Relaxed structures from a DFT study of a free-standing 3.05 nm thick (110) film of Nb (Im-3m); 13 atomic layers

They can include metastable forms, forms that only their symmetry keeps from distorting, and reference structures, such as a clean host or a free molecule. Many lattices were held, and may come from another functional.

A film (13 Nb atoms), relaxed in PBEsol:
13
Lattice="2.8751 0 0 -0.9584 2.7107 0 0 0 43.2" pbc="T T F"
Nb 0 0 7.91
Nb 0.958 1.355 10.102
Nb 0 0 12.415
Nb 0.958 1.355 14.696
Nb 0 0 16.997
Nb 0.958 1.355 19.3
Nb 0 0 21.6
Nb 0.958 1.355 23.9
Nb 0 0 26.203
Nb 0.958 1.355 28.504
Nb 0 0 30.785
Nb 0.958 1.355 33.098
Nb 0 0 35.29

A film (13 Nb atoms), relaxed in r2SCAN:
13
Lattice="2.8751 0 0 -0.9584 2.7107 0 0 0 43.2" pbc="T T F"
Nb 0 0 7.64
Nb 0.958 1.355 9.882
Nb 0 0 12.232
Nb 0.958 1.355 14.567
Nb 0 0 16.905
Nb 0.958 1.355 19.256
Nb 0 0 21.6
Nb 0.958 1.355 23.944
Nb 0 0 26.295
Nb 0.958 1.355 28.633
Nb 0 0 30.968
Nb 0.958 1.355 33.318
Nb 0 0 35.56
